Relaxed crystal structures

BaTl4As2 (Cmmm), relaxed in r2SCAN+rVV10:
{"group": "Cmmm", "cell": {"a": 4.578, "b": 19.502, "c": 4.626}, "sites": [["Ba", "2a", 0, 0, 0], ["Tl", "4i", 0, 0.3259, 0], ["Tl", "4j", 0, 0.1732, 0.5], ["As", "4j", 0, 0.4361, 0.5]]}

BaMg4Ge2 (P42/mnm), relaxed in r2SCAN+rVV10:
{"group": "P4_2/mnm", "cell": {"a": 8.729, "c": 4.408}, "sites": [["Ba", "2b", 0, 0, 0.5], ["Mg", "8i", 0.0862, 0.3363, 0], ["Ge", "4g", 0.2172, 0.7828, 0]]}

BaMg4Si2 (P42/mnm), relaxed in r2SCAN+rVV10:
{"group": "P4_2/mnm", "cell": {"a": 8.68, "c": 4.381}, "sites": [["Ba", "2b", 0, 0, 0.5], ["Mg", "8i", 0.0866, 0.3343, 0], ["Si", "4g", 0.2169, 0.7831, 0]]}

Na4BaTe2 (R-3m), relaxed in r2SCAN+rVV10:
{"group": "R-3m", "cell": {"a": 5.008, "c": 36.65}, "sites": [["Ba", "3a", 0, 0, 0], ["Na", "6c", 0, 0, 0.4192], ["Na", "6c", 0, 0, 0.1926], ["Te", "6c", 0, 0, 0.2787]]}

BaZn4As2 (Cmmm), relaxed in r2SCAN+rVV10:
{"group": "Cmmm", "cell": {"a": 4.014, "b": 17.672, "c": 3.953}, "sites": [["Ba", "2a", 0, 0, 0], ["Zn", "4i", 0, 0.2976, 0], ["Zn", "4j", 0, 0.1913, 0.5], ["As", "4j", 0, 0.3946, 0.5]]}

BaMg4Si2 (Cmmm), relaxed in r2SCAN+rVV10:
{"group": "Cmmm", "cell": {"a": 4.542, "b": 15.916, "c": 4.553}, "sites": [["Ba", "2a", 0, 0, 0], ["Mg", "4i", 0, 0.3204, 0], ["Mg", "4j", 0, 0.1768, 0.5], ["Si", "4j", 0, 0.421, 0.5]]}

Na4BaTe2 (R3m), relaxed in r2SCAN+rVV10:
{"group": "R3m", "cell": {"a": 5.073, "c": 69.507}, "sites": [["Ba", "3a", 0, 0, 0.3608], ["Ba", "3a", 0, 0, 0.6372], ["Te", "3a", 0, 0, -0.001], ["Te", "3a", 0, 0, 0.7225], ["Te", "3a", 0, 0, 0.1165], ["Te", "3a", 0, 0, 0.2755], ["Na", "3a", 0, 0, 0.0713], ["Na", "3a", 0, 0, 0.7678], ["Na", "3a", 0, 0, 0.4656], ["Na", "3a", 0, 0, 0.162], ["Na", "3a", 0, 0, 0.8543], ["Na", "3a", 0, 0, 0.5376], ["Na", "3a", 0, 0, 0.23], ["Na", "3a", 0, 0, 0.9261]]}

Na4BaTe2 (Pm), relaxed in r2SCAN+rVV10:
{"group": "Pm", "cell": {"a": 8.696, "b": 5.031, "c": 24.119, "beta": 80.86}, "sites": [["Ba", "1a", 0.0931, 0, 0.6868], ["Ba", "1b", 0.592, 0.5, 0.6871], ["Ba", "1a", 0.5016, 0, 0.5189], ["Ba", "1b", 0.9971, 0.5, 0.5195], ["Te", "1a", 0.6428, 0, 0.9497], ["Te", "1b", 0.1457, 0.5, 0.9483], ["Te", "1a", 0.3892, 0, 0.7707], ["Te", "1b", 0.889, 0.5, 0.7708], ["Te", "1a", 0.7956, 0, 0.6035], ["Te", "1b", 0.2963, 0.5, 0.6027], ["Te", "1a", 0.2018, 0, 0.4357], ["Te", "1b", 0.7043, 0.5, 0.4345], ["Na", "1a", 0.9693, 0, 0.9858], ["Na", "1b", 0.4461, 0.5, 0.0026], ["Na", "1a", 0.3354, 0, 0.9026], ["Na", "1b", 0.8263, 0.5, 0.9034], ["Na", "1a", 0.7031, 0, 0.8166], ["Na", "1b", 0.2018, 0.5, 0.8166], ["Na", "1a", 0.9008, 0, 0.3819], ["Na", "1b", 0.378, 0.5, 0.3964], ["Na", "1a", 0.6403, 0, 0.0792], ["Na", "1b", -0.0031, 0.5, 0.0878], ["Na", "1a", 0.2447, 0, 0.1397], ["Na", "1b", 0.5187, 0.5, 0.1847], ["Na", "1a", 0.8306, 0, 0.1993], ["Na", "1b", 0.1042, 0.5, 0.2449], ["Na", "1a", 0.3527, 0, 0.296], ["Na", "1b", 0.709, 0.5, 0.3049]]}

BaCu4As2 (Cmmm), relaxed in r2SCAN+rVV10:
{"group": "Cmmm", "cell": {"a": 4.056, "b": 15.25, "c": 4.107}, "sites": [["Ba", "2a", 0, 0, 0], ["Cu", "4i", 0, 0.3014, 0], ["Cu", "4j", 0, 0.2031, 0.5], ["As", "4j", 0, 0.3811, 0.5]]}

Na4BaTe2 (P21/m), relaxed in r2SCAN+rVV10:
{"group": "P2_1/m", "cell": {"a": 8.712, "b": 5.044, "c": 35.455, "beta": 95.01}, "sites": [["Ba", "2e", 0.75, 0.25, 0], ["Ba", "2e", 0.4572, 0.25, 0.113], ["Ba", "2e", 0.9573, 0.75, 0.1129], ["Te", "2e", 0.1037, 0.25, 0.0564], ["Te", "2e", 0.6035, 0.75, 0.0565], ["Te", "2e", 0.8109, 0.25, 0.1692], ["Te", "2e", 0.3106, 0.75, 0.1693], ["Te", "2e", 0.186, 0.25, 0.2896], ["Te", "2e", 0.6882, 0.75, 0.2891], ["Na", "2e", 0.1558, 0.25, 0.2001], ["Na", "2e", 0.655, 0.75, 0.2001], ["Na", "2e", 0.8466, 0.25, 0.2582], ["Na", "2e", 0.3383, 0.75, 0.2587], ["Na", "2e", 0.5371, 0.25, 0.314], ["Na", "2e", 0.0261, 0.75, 0.3253], ["Na", "2e", 0.2708, 0.25, 0.3769], ["Na", "2e", 0.631, 0.75, 0.3837], ["Na", "2e", 0.9146, 0.25, 0.4182], ["Na", "2e", 0.2264, 0.75, 0.4439], ["Na", "2e", 0.5367, 0.25, 0.4601], ["Na", "2e", 0.8391, 0.75, 0.4871]]}
